Relaxed structures: Pnma TiSi(110) on Pm-3m BaSnO3(110)

2 cells of TiSi(110) on 3 of BaSnO3(110), with [1-10] along [1-11]; the film is strained by +1.2% and −4.0% in the plane and +0.7% along its normal. The learned potential PET-MAD placed the film on the substrate, for up to three pairs of terminations. DFT then relaxed up to 6 Å on each side of the interface, with the rest of the substrate held and the rest of the film rigid, and the same atoms of each slab alone.

The interface (21 Ba, 63 O, 32 Si, 21 Sn and 32 Ti atoms), relaxed in r2SCAN+rVV10:
169
Lattice="4.1233 5.8312 0 -8.2465 5.8312 0 0 0 46.08" pbc="T T F"
O -6.184 4.471 6.562
O -2.061 4.47 6.562
O 2.063 4.471 6.562
Ba -4.122 5.684 7.57
Ba 0.001 5.684 7.57
Ba -4.122 11.515 7.57
O 0.001 2.621 7.714
O -4.122 8.452 7.714
O 0.001 8.452 7.714
Sn -2.06 2.974 7.811
Sn 2.063 2.974 7.811
Sn -2.06 8.805 7.811
O -6.185 7.136 9.009
O -2.061 7.136 9.009
O 2.062 7.136 9.009
O -2.065 4.23 9.382
O 2.058 4.23 9.382
O -2.065 10.061 9.382
O -0.001 0.017 10.641
Sn -6.185 5.826 10.645
O -4.124 5.848 10.641
Sn -2.062 5.826 10.645
O -0.001 5.848 10.641
Sn 2.061 5.826 10.645
Ba -0.002 2.889 10.692
Ba -4.126 8.72 10.692
Ba -0.003 8.72 10.692
O -2.062 1.458 12.114
O -6.185 4.373 12.114
O -2.062 4.373 12.114
O 2.062 4.373 12.114
O -6.185 7.289 12.114
O -2.062 7.289 12.114
Ba 0 0 13.572
O -4.123 2.916 13.572
Sn -2.062 2.916 13.572
O 0 2.916 13.572
Sn 2.062 2.916 13.572
Ba -4.123 5.831 13.572
Ba 0 5.831 13.572
O -4.123 8.747 13.572
Sn -2.062 8.747 13.572
O -2.062 1.458 15.03
O -6.185 4.373 15.03
O -2.062 4.373 15.03
O 2.062 4.373 15.03
O -6.185 7.289 15.03
O -2.062 7.289 15.03
O 0 0 16.488
Ba -4.123 2.916 16.488
Ba 0 2.916 16.488
Sn -6.185 5.831 16.488
O -4.123 5.831 16.488
Sn -2.062 5.831 16.488
O 0 5.831 16.488
Sn 2.062 5.831 16.488
Ba -4.123 8.747 16.488
O -2.062 1.458 17.945
O -6.185 4.373 17.945
O -2.062 4.373 17.945
O 2.062 4.373 17.945
O -6.185 7.289 17.945
O -2.062 7.289 17.945
Ba 0 0 19.403
O -4.123 2.916 19.403
Sn -2.062 2.916 19.403
O 0 2.916 19.403
Sn 2.062 2.916 19.403
Ba -4.123 5.831 19.403
Ba 0 5.831 19.403
O -4.123 8.747 19.403
Sn -2.062 8.747 19.403
O -2.062 1.458 20.861
O -6.185 4.373 20.861
O -2.062 4.373 20.861
O 2.062 4.373 20.861
O -6.185 7.289 20.861
O -2.062 7.289 20.861
O 0.013 0.028 22.321
Ba -4.102 2.925 22.259
Ba -0.007 2.904 22.27
Sn -6.195 5.834 22.336
O -4.146 5.794 22.308
Sn -2.088 5.837 22.282
O 0.001 5.83 22.265
Sn 2.088 5.817 22.311
Ba -4.141 8.754 22.352
O -2.066 4.462 23.804
O 2.039 7.235 23.797
O -2.184 7.287 23.812
O 2.184 4.378 23.876
O -6.05 7.238 23.882
O -2.196 10.269 23.906
O -0.002 2.942 24.851
O -4.113 3.012 24.895
Ba -0.04 5.887 24.873
Ba -4.097 5.773 25.11
Ba 4.06 5.851 25.233
Sn -2.048 2.921 25.292
Sn -1.966 8.739 25.304
Sn 1.932 2.877 25.381
O -4.067 8.764 25.596
O 1.568 5.576 26.844
O -1.779 6.06 27.15
O -6.654 5.526 27.34
Ti -4.326 8.521 27.578
Si -1.566 7.714 27.866
Ti 0.018 5.458 27.987
Si 2.495 4.746 28.063
Si -1.408 3.312 28.187
Si -5.382 6.347 28.16
Ti 1.169 2.596 28.745
Ti -2.918 5.488 28.781
Ti -3.461 11.153 29.077
Ti 0.561 8.23 29.302
Si -1.046 1.396 29.452
Si -5.08 4.375 29.579
Si -4.882 9.22 29.957
Si -0.795 6.322 30.083
Ti -2.493 8.308 30.278
Ti 1.621 5.39 30.408
Ti -0.964 3.92 30.842
Ti -5.132 6.828 30.794
Si 1.411 3.037 31.244
Si -2.751 5.977 31.281
Si -2.37 1.975 31.508
Si -6.534 4.884 31.476
Ti 0.09 1.036 31.896
Ti -4.024 3.944 31.926
Ti -4.559 9.735 32.428
Ti -0.429 6.854 32.46
Si 2.087 5.878 32.843
Si -2.062 8.796 32.812
Si -1.758 4.827 33.131
Si -5.892 7.731 33.114
Ti 0.626 3.947 33.534
Ti -3.497 6.863 33.534
Ti -1.996 2.472 34.022
Ti -6.119 5.388 34.022
Si 0.406 1.62 34.437
Si -3.717 4.535 34.437
Si 0.68 6.391 34.697
Si -3.443 9.307 34.697
Ti 3.197 5.438 35.087
Ti -0.926 8.354 35.087
Ti -1.439 5.41 35.629
Ti -5.562 8.325 35.629
Si 1.039 4.474 36.016
Si -3.084 7.39 36.016
Si -2.734 3.405 36.261
Si -6.857 6.32 36.261
Ti -0.359 2.558 36.722
Ti -4.482 5.473 36.722
Ti 1.162 6.899 37.156
Ti -2.961 9.815 37.156
Si 3.565 6.009 37.533
Si -0.558 8.925 37.533
Si -0.228 5.041 38.106
Si -4.351 7.956 38.106
Ti 2.211 4.037 38.203
Ti -1.912 6.952 38.203
Ti -2.458 3.988 38.687
Ti -6.581 6.903 38.687
Si 0.083 3.066 39.335
Si -4.04 5.982 39.335
Si 0.194 7.849 39.53
Si -3.929 10.764 39.53
Ti -1.459 1.141 39.602
Ti -5.582 4.057 39.602

The strained slab of Pnma TiSi(110) alone (32 Si and 32 Ti atoms), relaxed in r2SCAN+rVV10:
64
Lattice="4.1233 5.8312 0 -8.2465 5.8312 0 0 0 25.6" pbc="T T F"
Ti 0.136 5.356 6.943
Ti -3.987 8.271 6.943
Si 2.614 4.472 7.012
Si -1.509 7.388 7.012
Si -1.427 3.45 7.226
Si -5.551 6.366 7.226
Ti 1.132 2.512 7.852
Ti -2.992 5.428 7.852
Ti 0.568 8.294 8.337
Ti -3.556 11.209 8.337
Si -1.108 1.464 8.444
Si -5.231 4.38 8.444
Si -0.782 6.316 9.017
Si -4.905 9.231 9.017
Ti 1.614 5.413 9.367
Ti -2.509 8.329 9.367
Ti -0.97 3.941 9.847
Ti -5.093 6.856 9.847
Si 1.408 3.067 10.302
Si -2.716 5.982 10.302
Si -2.37 2.002 10.538
Si -6.493 4.918 10.538
Ti 0.099 1.055 10.934
Ti -4.024 3.97 10.934
Ti -0.418 6.864 11.457
Ti -4.541 9.779 11.457
Si 2.084 5.903 11.847
Si -2.039 8.818 11.847
Si -1.75 4.847 12.15
Si -5.874 7.763 12.15
Ti 0.638 3.977 12.56
Ti -3.486 6.892 12.56
Ti -1.984 2.501 13.048
Ti -6.107 5.417 13.048
Si 0.417 1.649 13.463
Si -3.706 4.565 13.463
Si 0.692 6.421 13.723
Si -3.432 9.337 13.723
Ti 3.209 5.467 14.112
Ti -0.914 8.383 14.112
Ti -1.427 5.439 14.655
Ti -5.551 8.355 14.655
Si 1.05 4.504 15.042
Si -3.073 7.42 15.042
Si -2.722 3.434 15.287
Si -6.845 6.35 15.287
Ti -0.347 2.587 15.748
Ti -4.47 5.503 15.748
Ti 1.174 6.929 16.182
Ti -2.949 9.844 16.182
Si 3.577 6.038 16.559
Si -0.547 8.954 16.559
Si -0.216 5.07 17.132
Si -4.339 7.986 17.132
Ti 2.223 4.066 17.229
Ti -1.901 6.982 17.229
Ti -2.446 4.017 17.713
Ti -6.569 6.933 17.713
Si 0.095 3.096 18.361
Si -4.028 6.012 18.361
Ti -1.447 1.171 18.628
Ti -5.571 4.086 18.628
Si 0.206 7.878 18.556
Si -3.917 10.794 18.556

The strained slab of Pnma TiSi(110) alone (32 Si and 32 Ti atoms), relaxed in r2SCAN+rVV10:
64
Lattice="4.1233 5.8312 0 -8.2465 5.8312 0 0 0 25.6" pbc="T T F"
Si -1.963 1.921 6.536
Si -6.087 4.837 6.537
Ti 0.387 0.885 7.115
Ti -3.737 3.801 7.115
Ti 1.971 5.305 7.627
Ti -2.152 8.221 7.627
Si 0.174 7.21 7.676
Si -3.949 10.125 7.675
Si 0.486 3.343 8.024
Si -3.638 6.259 8.025
Ti -1.154 5.327 8.635
Ti -5.277 8.243 8.635
Ti -1.694 2.409 9.083
Ti -5.817 5.324 9.083
Si 0.83 1.475 9.489
Si -3.293 4.39 9.489
Si 1.088 6.247 9.771
Si -3.035 9.163 9.771
Ti 3.512 5.365 10.141
Ti -0.611 8.281 10.141
Ti 0.894 3.883 10.635
Ti -3.229 6.798 10.635
Si -0.836 5.939 11.088
Si -4.959 8.855 11.088
Si -0.554 1.952 11.349
Si -4.678 4.867 11.349
Ti -2.158 3.922 11.754
Ti -6.281 6.837 11.754
Ti 1.439 6.783 12.254
Ti -2.684 9.699 12.254
Si 3.955 5.843 12.668
Si -0.169 8.758 12.668
Si 0.122 4.785 12.947
Si -4.001 7.7 12.947
Ti 2.523 3.931 13.362
Ti -1.6 6.847 13.362
Ti -0.108 2.445 13.827
Ti -4.231 5.361 13.827
Si -1.84 4.51 14.237
Si -5.963 7.426 14.237
Si 2.561 6.38 14.518
Si -1.562 9.296 14.518
Ti -3.159 2.518 14.967
Ti -7.282 5.433 14.967
Ti 0.436 5.386 15.444
Ti -3.687 8.301 15.444
Si 2.924 4.461 15.816
Si -1.199 7.377 15.816
Si -0.897 3.38 16.098
Si -5.02 6.296 16.098
Ti 1.511 2.53 16.491
Ti -2.612 5.446 16.491
Ti -1.064 1.051 16.953
Ti -5.187 3.967 16.953
Si -2.763 3.091 17.576
Si -6.886 6.006 17.576
Si 1.716 5.003 17.906
Si -2.407 7.918 17.906
Ti -0.018 6.874 17.956
Ti -4.142 9.789 17.956
Ti -0.494 4.019 18.468
Ti -4.618 6.935 18.468
Si 1.846 2.948 19.05
Si -2.277 5.864 19.05
